Relaxed surfaces of NaW3Re4Al4O27 (Pc)

Miller indices refer to the conventional cell with roughly a = 36.0 Å, b = 5.4 Å, c = 5.2 Å, beta = 90.0°. A slab's termination, or an adsorbate's site, needn't be the most stable one. Unless it was free, the lattice is the bulk crystal's, which may come from another functional.

A (100) slab (8 Al, 2 Na, 54 O, 8 Re and 6 W atoms), relaxed in r2SCAN with the first 52 atoms held:
78
Lattice="5.2247 0 0 0 5.3733 0 0 0 48.8977" pbc="T T F"
O 5.039 0.246 13.081
O 2.427 5.127 13.081
W 1.382 1.344 13.191
O 2.938 2.431 13.214
O 0.325 2.942 13.214
W 3.994 4.029 13.191
O 1.342 1.245 15.074
O 3.955 4.129 15.074
Al 1.114 0.862 16.709
Al 3.727 4.511 16.709
O 4.598 0.645 17.16
O 1.985 4.729 17.16
O 1.991 2.049 17.748
O 4.603 3.325 17.748
Al 3.729 1.818 18.236
Al 1.117 3.556 18.236
O 4.018 1.361 19.825
O 1.405 4.013 19.825
O 0.46 0.286 21.701
W 4.284 1.381 21.713
O 2.514 2.42 21.699
O 5.126 2.953 21.699
W 1.672 3.992 21.713
O 3.073 5.088 21.701
O 4.019 1.365 23.578
O 1.407 4.009 23.578
Al 3.752 1.815 25.189
Al 1.14 3.559 25.189
O 2.009 2.044 25.633
O 4.621 3.33 25.633
O 4.63 0.638 26.236
O 2.018 4.735 26.236
Al 1.145 0.868 26.716
Al 3.757 4.506 26.716
O 1.412 1.305 28.311
O 4.025 4.068 28.311
O 0.102 0.001 30.224
Re 1.413 1.344 30.22
O 0.107 2.69 30.18
O 2.719 2.684 30.18
Re 4.025 4.029 30.22
O 2.715 5.372 30.224
O 1.406 1.367 32.064
O 4.018 4.007 32.064
O 0.096 0 33.936
O 2.708 0 33.936
Re 1.401 1.343 33.949
Re 4.013 4.03 33.949
O 0.095 2.686 33.962
O 2.707 2.687 33.962
O 1.403 1.325 35.84
O 4.015 4.048 35.84
O 1.343 1.251 7.301
O 3.956 4.122 7.301
W 1.351 1.336 8.979
W 3.963 4.037 8.979
O 2.865 2.498 9.275
O 0.252 2.875 9.275
O 5.117 0.172 9.4
O 2.505 5.201 9.4
Na 3.957 1.363 11.126
Na 1.345 4.01 11.126
O 1.375 1.439 11.345
O 3.988 3.934 11.345
O 2.712 0.002 37.729
Re 1.404 1.343 37.683
O 0.096 2.685 37.709
O 2.708 2.688 37.709
Re 4.016 4.031 37.683
O 0.1 5.371 37.729
O 1.404 1.354 39.602
O 4.017 4.019 39.602
Re 1.405 1.344 41.397
Re 4.017 4.029 41.397
O 0.094 0.004 41.582
O 0.103 2.691 41.593
O 2.716 2.682 41.593
O 2.707 5.369 41.582

A (100) slab (8 Al, 2 Na, 54 O, 8 Re and 6 W atoms), relaxed in r2SCAN with the first 52 atoms held:
78
Lattice="5.2247 0 0 0 5.3733 0 0 0 49.0506" pbc="T T F"
Al 1.114 0.862 12.91
Al 3.727 4.511 12.91
O 4.598 0.645 13.361
O 1.985 4.729 13.361
O 1.991 2.049 13.95
O 4.603 3.325 13.95
Al 3.729 1.818 14.437
Al 1.117 3.556 14.437
O 4.018 1.361 16.026
O 1.405 4.013 16.026
O 0.46 0.286 17.902
W 4.284 1.381 17.915
O 2.514 2.42 17.9
O 5.126 2.953 17.9
W 1.672 3.992 17.915
O 3.073 5.088 17.902
O 4.019 1.365 19.779
O 1.407 4.009 19.779
Al 3.752 1.815 21.391
Al 1.14 3.559 21.391
O 2.009 2.044 21.834
O 4.621 3.33 21.834
O 4.63 0.638 22.437
O 2.018 4.735 22.437
Al 1.145 0.868 22.917
Al 3.757 4.506 22.917
O 1.412 1.305 24.512
O 4.025 4.068 24.512
O 0.102 0.001 26.425
Re 1.413 1.344 26.422
O 0.107 2.69 26.381
O 2.719 2.684 26.381
Re 4.025 4.029 26.422
O 2.715 5.372 26.425
O 1.406 1.367 28.266
O 4.018 4.007 28.266
O 0.096 0 30.137
O 2.708 0 30.137
Re 1.401 1.343 30.151
O 0.095 2.686 30.163
O 2.707 2.687 30.163
Re 4.013 4.03 30.151
O 1.403 1.325 32.041
O 4.015 4.048 32.041
O 0.097 0.001 33.918
Re 1.404 1.344 33.897
O 0.098 2.687 33.89
O 2.71 2.686 33.89
Re 4.016 4.03 33.897
O 2.709 5.373 33.918
O 1.403 1.366 35.766
O 4.016 4.008 35.766
Na 4.311 1.478 7.49
Na 1.698 3.895 7.49
O 1.5 1.527 7.604
O 4.112 3.846 7.604
O 5.175 0.299 9.308
O 2.562 5.074 9.308
W 1.742 1.313 9.418
W 4.355 4.06 9.418
O 3.222 2.33 9.534
O 0.61 3.043 9.534
O 1.407 1.245 11.295
O 4.019 4.128 11.295
Re 1.404 1.345 37.6
Re 4.017 4.029 37.6
O 0.098 0 37.673
O 2.711 0 37.673
O 0.098 2.686 37.695
O 2.71 2.687 37.695
O 1.406 1.33 39.707
O 4.019 4.043 39.707
W 1.407 1.341 41.433
W 4.019 4.032 41.433
O 0.098 0.002 41.836
O 0.103 2.689 41.822
O 2.715 2.685 41.822
O 2.711 5.371 41.836
